Relaxed point defects in Sr2AlGa (P63/mmc)

Each is one defect in a periodic cell, named by the atoms that it adds and removes. Nearby atoms may have rearranged, and its site needn't be the most stable one. Unless it was free, the lattice is the bulk crystal's, which may come from another functional.

One Sr vacancy (Al14Ga14Sr27), relaxed in r2SCAN+rVV10:
55
Lattice="-8.7807 -7.6043 0 10.9759 -3.8022 0 0 0 16.7776" pbc="T T T"
Sr -2.176 -8.877 1.932
Sr -4.408 -5.084 1.931
Sr 0.021 -5.078 1.931
Sr 4.377 -5.083 1.932
Sr 8.777 -5.047 1.931
Sr 2.19 -1.249 1.932
Al 2.193 -11.362 4.167
Ga -0.014 -10.146 4.245
Al -4.379 -7.605 4.192
Al 0.039 -7.625 4.167
Al 4.353 -7.628 4.167
Ga 6.564 -6.356 4.171
Ga -6.573 -6.346 4.245
Ga -2.168 -6.346 4.171
Ga 2.197 -6.321 4.245
Al -2.195 -3.802 4.172
Al 2.19 -3.793 4.192
Al 6.58 -3.812 4.192
Ga -0.006 -2.506 4.171
Ga 4.39 -2.535 4.185
Sr 2.195 -8.872 6.441
Sr -2.197 -8.869 6.459
Sr -4.375 -5.07 6.452
Sr -0.007 -5.056 6.452
Sr 4.394 -5.069 6.459
Sr 8.772 -5.082 6.452
Sr 2.194 -1.271 6.459
Sr 0.008 -10.135 10.313
Sr -6.593 -6.332 10.313
Sr -2.189 -6.34 10.306
Sr 2.195 -6.345 10.313
Sr 6.58 -6.341 10.306
Sr -0.001 -2.528 10.306
Sr 4.39 -2.535 10.297
Ga -2.197 -8.872 12.575
Ga 2.195 -8.872 12.636
Al -4.389 -7.608 12.567
Al -0.001 -7.603 12.604
Al 4.393 -7.604 12.604
Ga -4.39 -5.07 12.572
Ga 0 -5.069 12.572
Ga 4.391 -5.068 12.575
Ga 8.78 -5.07 12.572
Al -2.195 -3.802 12.566
Al 2.198 -3.799 12.567
Al 6.581 -3.801 12.567
Ga 2.196 -1.269 12.575
Al -0.001 -0.002 12.604
Sr -0.03 -10.154 14.845
Sr -6.558 -6.355 14.845
Sr 2.197 -6.304 14.845
Sr -2.22 -6.327 14.851
Sr 6.607 -6.32 14.851
Sr 0.004 -2.561 14.851
Sr 4.39 -2.535 14.867

One Ga vacancy (Al14Ga13Sr28), relaxed in r2SCAN+rVV10:
55
Lattice="-8.7807 -7.6043 0 10.9759 -3.8022 0 0 0 16.7776" pbc="T T T"
Sr -2.194 -8.874 1.921
Sr 2.195 -8.872 1.911
Sr -4.388 -5.072 1.919
Sr 0.001 -5.066 1.919
Sr 4.387 -5.069 1.921
Sr 8.777 -5.07 1.919
Sr 2.197 -1.265 1.921
Al 2.195 -11.405 4.194
Ga 0.001 -10.139 4.194
Al -4.39 -7.604 4.194
Al 0.002 -7.605 4.194
Al 4.389 -7.606 4.194
Ga -6.586 -6.336 4.194
Ga -2.194 -6.338 4.194
Ga 2.195 -6.338 4.194
Ga 6.585 -6.337 4.194
Al -2.195 -3.802 4.194
Al 2.194 -3.802 4.194
Al 6.585 -3.803 4.194
Ga 0 -2.534 4.194
Ga 4.39 -2.535 4.194
Sr -2.194 -8.874 6.468
Sr 2.195 -8.872 6.478
Sr -4.388 -5.072 6.47
Sr 0.001 -5.066 6.47
Sr 4.387 -5.069 6.468
Sr 8.777 -5.07 6.47
Sr 2.197 -1.265 6.468
Sr 0.006 -10.141 10.318
Sr -6.587 -6.331 10.318
Sr -2.177 -6.348 10.293
Sr 2.19 -6.341 10.318
Sr 6.567 -6.348 10.293
Sr 0 -2.513 10.293
Sr 4.39 -2.535 10.287
Al 2.196 -11.404 12.583
Ga -2.189 -8.87 12.583
Al -4.38 -7.609 12.583
Al 0.002 -7.606 12.583
Al 4.388 -7.605 12.583
Ga -4.395 -5.065 12.583
Ga -0.001 -5.075 12.583
Ga 4.389 -5.076 12.583
Ga 8.786 -5.068 12.583
Al -2.195 -3.802 12.583
Al 2.194 -3.791 12.583
Al 6.577 -3.809 12.583
Ga 2.191 -1.263 12.583
Sr 0.006 -10.141 14.849
Sr -6.587 -6.331 14.849
Sr 2.19 -6.341 14.849
Sr -2.177 -6.348 14.873
Sr 6.567 -6.348 14.873
Sr 0 -2.513 14.873
Sr 4.39 -2.535 14.879

One Al vacancy (Al13Ga14Sr28), relaxed in r2SCAN+rVV10:
55
Lattice="-8.7807 -7.6043 0 10.9759 -3.8022 0 0 0 16.7776" pbc="T T T"
Sr -2.21 -8.873 1.902
Sr -4.384 -5.056 1.902
Sr 0.009 -5.082 1.902
Sr 4.39 -5.07 1.908
Sr 2.199 -8.954 2.032
Sr 8.85 -5.025 2.032
Sr 2.122 -1.23 2.032
Ga -0.037 -10.113 4.194
Al -4.381 -7.596 4.194
Al -0.012 -7.601 4.194
Al 4.422 -7.6 4.194
Ga 2.209 -6.35 4.194
Ga -6.545 -6.318 4.194
Ga -2.195 -6.337 4.194
Ga 6.59 -6.318 4.194
Al -2.193 -3.814 4.194
Al 2.183 -3.832 4.194
Al 6.566 -3.776 4.194
Ga -0.004 -2.58 4.194
Ga 4.372 -2.54 4.194
Sr 2.199 -8.954 6.357
Sr 8.85 -5.025 6.357
Sr 2.122 -1.23 6.357
Sr -2.21 -8.873 6.487
Sr -4.384 -5.056 6.487
Sr 0.009 -5.082 6.487
Sr 4.39 -5.07 6.481
Sr 0.007 -10.143 10.293
Sr -6.592 -6.342 10.293
Sr -2.195 -6.337 10.322
Sr 2.198 -6.348 10.308
Sr 6.594 -6.329 10.308
Sr -0.001 -2.527 10.293
Sr 4.379 -2.531 10.308
Ga -2.197 -8.872 12.583
Ga 2.197 -8.875 12.583
Al -4.396 -7.603 12.583
Al 0.001 -7.61 12.583
Al 4.393 -7.607 12.583
Ga -4.39 -5.068 12.583
Ga 0.001 -5.07 12.583
Ga 4.39 -5.07 12.583
Ga 8.783 -5.066 12.583
Al -2.191 -3.798 12.583
Al 2.192 -3.803 12.583
Al 6.586 -3.799 12.583
Ga 2.191 -1.267 12.583
Al 0 0 12.583
Sr -2.195 -6.337 14.845
Sr 0.007 -10.143 14.873
Sr -6.592 -6.342 14.873
Sr 2.198 -6.348 14.858
Sr 6.594 -6.329 14.858
Sr -0.001 -2.527 14.873
Sr 4.379 -2.531 14.858
